Crystal record: Mg6In2C (P4/mmm)

This crystal was modelled from Mg6In2N (P4/mmm; itself a constructed crystal) by replacing N by C.

How was it computed?
Our DFT code relaxed the cell in r2SCAN, with our DFT code's soft PAW datasets, plane waves to 500 eV, Gaussian smearing of 0.1 eV. A copy was also relaxed with the hybrid HSE06 (our DFT code) and PBEsol (our DFT code).

Computing times, on virtual CPUs of a shared AMD EPYC server
Method | k-points | One run
r2SCAN (our DFT code) | 7×7×3 | 25 s on 1 CPU
PBEsol (our DFT code) | 7×7×3 | 14 s on 1 CPU
r2SCAN+rVV10 (VASP) | 7×7×3 | not given
HSE06 (our DFT code) | 7×7×3 | 30 s on 4 CPUs
One run is the wall time to compute the 9-atom cell from scratch, at fixed geometry with those k-points, plus any analysis of its bands, orbitals and charges, which differs between methods.

The formation energy's elemental references include diamond-cubic C. The resistivity is only the part that phonons cause in a perfect, ordered crystal, by the Boltzmann equation with harmonic phonons and no thermal expansion. In tests, half of 74 compounds measured 1.1 to 2 times r2SCAN's value, or 1.2 to 2.1 times PBEsol's, in part from their defects. A quarter measured more, carbides often several times as much, and a few about a third less than was computed. The mean over directions is the inverse of the mean conductivity, and is near a polycrystal's value. HSE06 tends to make a metal's bands too wide and its moments too large, so a GGA is often nearer to measurement.

Where are the atoms?
The crystal is tetragonal (P4/mmm). Its primitive cell in POSCAR format:
Mg6In2C
1.0
4.4501 0 0
0 4.4501 0
0 0 9.0174
C Mg In
1 6 2
Direct
0 0 0
0 0.5 0.5
0.5 0 0.5
0 0.5 0
0.5 0 0
0 0 0.2422
0 0 0.7578
0.5 0.5 0.2705
0.5 0.5 0.7295

What is known of its stability?
At 0 K, r2SCAN finds no imaginary vibration in a supercell of 162 atoms.

What does the calculation predict?
Method | Formation energy (eV/atom) | Volume per atom (Å³) | Resistivity from phonons at 300 K (mean over directions), in μΩ cm | Bulk modulus (GPa)
r2SCAN | −0.049 | 19.84 | 12.6 | n/a
HSE06 | 0.004 | 20.05 | n/a | 52
PBEsol | −0.002 | 19.70 | 13.0 | 52

It has no band gap in r2SCAN. It has none in HSE06 either.